Relaxed surfaces of Sc4ZrN5 (I4/m)

Miller indices refer to the conventional cell with roughly a = 7.1 Å, c = 4.5 Å. A slab's termination, or an adsorbate's site, needn't be the most stable one. Unless it was free, the lattice is the bulk crystal's, which may come from another functional.

A (310) slab (20 N, 16 Sc and 4 Zr atoms), relaxed in RPBE:
40
Lattice="4.5558 0 0 2.2779 11.3917 0 0 0 21.8655" pbc="T T F"
N 4.556 0.031 7.527
N 2.278 2.278 7.528
N 4.556 4.527 7.524
N 2.278 6.835 7.533
Zr 4.556 2.282 7.618
Sc 2.278 4.587 7.602
Sc 4.556 6.831 7.58
Sc 2.278 9.097 7.578
N 4.556 9.115 7.554
Sc 4.556 11.378 7.597
N 4.556 2.278 9.743
Sc 2.278 2.276 9.814
N 2.278 4.561 9.783
Sc 4.556 4.584 9.794
Sc 2.278 6.829 9.783
N 4.556 6.842 9.771
N 2.278 9.115 9.774
Zr 4.556 9.107 9.798
Sc 2.278 11.382 9.807
N 4.556 11.382 9.781
N 0 0.001 12.122
Sc 2.278 0.002 12.052
N 2.278 2.288 12.085
Sc 4.556 2.288 12.059
Zr 2.278 4.563 12.067
N 4.556 4.555 12.091
N 2.278 6.828 12.094
Sc 4.556 6.841 12.083
Sc 2.278 9.086 12.072
N 4.556 9.109 12.083
Zr 2.278 11.388 14.247
N 2.278 0.001 14.338
N 4.556 2.247 14.339
Sc 2.278 2.292 14.268
N 2.278 4.555 14.312
Sc 4.556 4.573 14.288
Sc 2.278 6.839 14.286
N 4.556 6.835 14.333
N 2.278 9.143 14.341
Sc 4.556 9.083 14.263

A (310) slab with N added as an adsorbate (41 N, 32 Sc and 8 Zr atoms), relaxed in RPBE with the first 40 atoms held:
81
Lattice="9.1116 0 0 2.2779 11.3917 0 0 0 21.8655" pbc="T T F"
N 4.556 0.031 6.277
N 9.112 0.031 6.277
N 2.278 2.278 6.278
N 6.834 2.278 6.278
N 4.556 4.527 6.274
N 9.112 4.527 6.274
N 2.278 6.835 6.283
Sc 4.556 6.831 6.33
N 6.834 6.835 6.283
Sc 9.112 6.831 6.33
Sc 2.278 9.097 6.328
N 4.556 9.115 6.304
Sc 6.834 9.097 6.328
N 9.112 9.115 6.304
Sc 4.556 11.378 6.347
Sc 9.112 11.378 6.347
Zr 4.556 2.282 6.368
Zr 9.112 2.282 6.368
Sc 2.278 4.587 6.352
Sc 6.834 4.587 6.352
N 4.556 2.278 8.493
N 9.112 2.278 8.493
N 2.278 4.561 8.533
Sc 4.556 4.584 8.544
N 6.834 4.561 8.533
Sc 9.112 4.584 8.544
Sc 2.278 6.829 8.533
N 4.556 6.842 8.521
Sc 6.834 6.829 8.533
N 9.112 6.842 8.521
N 2.278 9.115 8.524
Zr 4.556 9.107 8.548
N 6.834 9.115 8.524
Zr 9.112 9.107 8.548
N 4.556 11.382 8.531
N 9.112 11.382 8.531
Sc 2.278 2.276 8.564
Sc 6.834 2.276 8.564
Sc 2.278 11.382 8.557
Sc 6.834 11.382 8.557
Sc 2.279 0.006 10.795
Sc 6.833 0.015 10.803
N 2.278 2.287 10.838
Sc 4.561 2.291 10.818
N 6.834 2.273 10.82
Sc 9.106 2.291 10.819
Zr 2.279 4.565 10.834
N 4.536 4.556 10.824
Zr 6.834 4.564 10.831
N 9.132 4.556 10.824
N 2.278 6.83 10.846
Sc 4.563 6.837 10.844
N 6.834 6.846 10.824
Sc 9.104 6.838 10.843
Sc 2.277 9.086 10.813
N 4.556 9.108 10.832
Sc 6.834 9.075 10.824
N 9.111 9.112 10.832
N 0.001 0.004 10.873
N 4.555 0 10.876
N 6.831 4.566 12.859
Sc 2.278 2.277 13.016
Sc 2.277 6.858 13.033
Sc 4.552 9.089 13.009
Sc 9.115 9.091 13.011
Zr 2.282 11.388 12.993
Zr 6.829 11.388 12.995
N 2.278 0.001 13.09
N 6.833 0.013 13.093
N 4.553 2.241 13.076
N 9.113 2.246 13.076
Sc 6.833 2.276 13.084
N 2.277 4.558 13.066
Sc 4.546 4.58 13.114
Sc 9.127 4.58 13.112
N 4.549 6.838 13.067
Sc 6.834 6.848 13.107
N 9.118 6.838 13.069
N 2.277 9.144 13.088
N 6.835 9.133 13.093
N 6.822 4.575 14.208

A (310) slab with N added as an adsorbate (41 N, 32 Sc and 8 Zr atoms), relaxed in RPBE with the first 40 atoms held:
81
Lattice="9.1116 0 0 2.2779 11.3917 0 0 0 21.8655" pbc="T T F"
N 4.556 0.031 6.277
N 9.112 0.031 6.277
N 2.278 2.278 6.278
N 6.834 2.278 6.278
N 4.556 4.527 6.274
N 9.112 4.527 6.274
N 2.278 6.835 6.283
Sc 4.556 6.831 6.33
N 6.834 6.835 6.283
Sc 9.112 6.831 6.33
Sc 2.278 9.097 6.328
N 4.556 9.115 6.304
Sc 6.834 9.097 6.328
N 9.112 9.115 6.304
Sc 4.556 11.378 6.347
Sc 9.112 11.378 6.347
Zr 4.556 2.282 6.368
Zr 9.112 2.282 6.368
Sc 2.278 4.587 6.352
Sc 6.834 4.587 6.352
N 4.556 2.278 8.493
N 9.112 2.278 8.493
N 2.278 4.561 8.533
Sc 4.556 4.584 8.544
N 6.834 4.561 8.533
Sc 9.112 4.584 8.544
Sc 2.278 6.829 8.533
N 4.556 6.842 8.521
Sc 6.834 6.829 8.533
N 9.112 6.842 8.521
N 2.278 9.115 8.524
Zr 4.556 9.107 8.548
N 6.834 9.115 8.524
Zr 9.112 9.107 8.548
N 4.556 11.382 8.531
N 9.112 11.382 8.531
Sc 2.278 2.276 8.564
Sc 6.834 2.276 8.564
Sc 2.278 11.382 8.557
Sc 6.834 11.382 8.557
Sc 2.293 0.007 10.809
Sc 6.819 0.009 10.811
N 2.262 2.293 10.819
Sc 4.555 2.267 10.824
N 6.851 2.291 10.821
Sc 9.113 2.284 10.832
Zr 2.281 4.557 10.825
N 4.556 4.575 10.832
Zr 6.831 4.558 10.822
N 9.112 4.552 10.848
N 2.276 6.824 10.844
Sc 4.558 6.844 10.826
N 6.836 6.829 10.847
Sc 9.11 6.84 10.828
Sc 2.277 9.088 10.811
N 4.556 9.108 10.83
Sc 6.835 9.108 10.826
N 9.111 9.111 10.829
N 6.834 11.38 10.847
N 2.278 11.39 10.872
N 4.558 2.292 12.844
Sc 9.111 4.573 13.043
Sc 2.267 6.846 13.03
Sc 6.845 6.851 13.033
Sc 4.552 9.085 13.008
Sc 9.115 9.087 13.008
Zr 2.279 11.376 12.988
Zr 4.554 -0.001 13.088
Sc 2.288 2.278 13.103
Sc 6.83 2.28 13.098
N 9.111 2.252 13.101
N 2.282 4.557 13.054
Sc 4.558 4.623 13.065
N 6.831 4.558 13.056
N 4.557 6.829 13.078
N 9.111 6.837 13.081
N 2.278 9.14 13.083
N 6.833 9.152 13.098
N 4.542 11.378 13.062
N 9.126 11.381 13.063
N 4.535 1.995 14.203

A (001) slab (20 N, 16 Sc and 4 Zr atoms), relaxed in RPBE:
40
Lattice="7.2047 0 0 0 7.2047 0 0 0 21.8337" pbc="T T F"
N 5.065 0.712 7.508
N 0.712 2.139 7.508
N 3.602 3.602 7.549
N 6.493 5.065 7.508
N 2.139 6.493 7.508
Zr 0 0 7.601
Sc 2.885 1.435 7.574
Sc 5.77 2.885 7.574
Sc 1.435 4.319 7.574
Sc 4.319 5.77 7.574
N 0 0 9.736
Sc 5.026 0.719 9.785
N 2.888 1.45 9.759
Sc 0.719 2.179 9.785
N 5.755 2.888 9.759
Zr 3.602 3.602 9.776
N 1.45 4.317 9.759
Sc 6.486 5.026 9.785
N 4.317 5.755 9.759
Sc 2.179 6.486 9.785
Sc 2.883 1.424 12.049
Sc 5.781 2.883 12.049
Sc 1.424 4.321 12.049
Sc 4.321 5.781 12.049
Zr 0 0 12.058
N 5.052 0.715 12.075
N 0.715 2.153 12.075
N 3.602 3.602 12.098
N 6.49 5.052 12.075
N 2.153 6.49 12.075
Zr 3.602 3.602 14.233
N 0 0 14.285
Sc 5.037 0.717 14.26
N 2.89 1.463 14.326
Sc 0.717 2.167 14.26
N 5.742 2.89 14.326
N 1.463 4.314 14.326
Sc 6.488 5.037 14.26
N 4.314 5.742 14.326
Sc 2.167 6.488 14.26

A (001) slab with N added as an adsorbate (21 N, 16 Sc and 4 Zr atoms), relaxed in RPBE with the first 20 atoms held:
41
Lattice="7.2047 0 0 0 7.2047 0 0 0 21.8337" pbc="T T F"
N 5.065 0.712 6.258
Sc 2.885 1.435 6.324
N 0.712 2.139 6.258
Sc 5.77 2.885 6.324
N 3.602 3.602 6.299
Sc 1.435 4.319 6.324
N 6.493 5.065 6.258
Sc 4.319 5.77 6.324
N 2.139 6.493 6.258
Zr 0 0 6.351
N 0 0 8.486
Sc 5.026 0.719 8.535
N 2.888 1.45 8.509
Sc 0.719 2.179 8.535
N 5.755 2.888 8.509
Zr 3.602 3.602 8.526
N 1.45 4.317 8.509
Sc 6.486 5.026 8.535
N 4.317 5.755 8.509
Sc 2.179 6.486 8.535
Zr 7.195 0.01 10.823
N 5.069 0.708 10.808
Sc 2.892 1.434 10.803
N 0.699 2.156 10.81
Sc 5.781 2.881 10.816
N 3.611 3.612 10.817
Sc 1.43 4.315 10.804
N 6.486 5.056 10.829
Sc 4.317 5.774 10.814
N 2.143 6.471 10.814
N 2.879 1.421 12.822
N 7.197 -0.001 13.034
N 1.462 4.338 13.044
Sc 6.483 5.039 13.006
Sc 2.152 6.444 13.035
Sc 5.031 0.729 13.093
Sc 0.733 2.179 13.076
N 5.77 2.898 13.053
Zr 3.611 3.591 13.073
N 4.304 5.731 13.079
N 2.979 1.694 14.181

A (001) slab with N added as an adsorbate (21 N, 16 Sc and 4 Zr atoms), relaxed in RPBE with the first 20 atoms held:
41
Lattice="7.2047 0 0 0 7.2047 0 0 0 21.8337" pbc="T T F"
N 5.065 0.712 6.258
Sc 2.885 1.435 6.324
N 0.712 2.139 6.258
Sc 5.77 2.885 6.324
N 3.602 3.602 6.299
Sc 1.435 4.319 6.324
N 6.493 5.065 6.258
Sc 4.319 5.77 6.324
N 2.139 6.493 6.258
Zr 0 0 6.351
N 0 0 8.486
Sc 5.026 0.719 8.535
N 2.888 1.45 8.509
Sc 0.719 2.179 8.535
N 5.755 2.888 8.509
Zr 3.602 3.602 8.526
N 1.45 4.317 8.509
Sc 6.486 5.026 8.535
N 4.317 5.755 8.509
Sc 2.179 6.486 8.535
Zr 0 0.001 10.822
N 5.037 0.721 10.805
Sc 2.886 1.416 10.81
N 0.721 2.168 10.807
Sc 5.787 2.886 10.81
Sc 1.416 4.32 10.809
N 6.484 5.037 10.805
Sc 4.32 5.788 10.809
N 2.168 6.484 10.806
N 3.602 3.602 10.852
N 7.202 -0.001 12.84
Zr 3.602 3.602 12.978
Sc 5.034 0.724 13.076
N 2.904 1.46 13.063
Sc 0.723 2.175 13.073
N 5.744 2.906 13.063
N 1.462 4.299 13.06
Sc 6.479 5.036 13.075
N 4.297 5.742 13.061
Sc 2.174 6.479 13.072
N 7.188 7.198 14.187
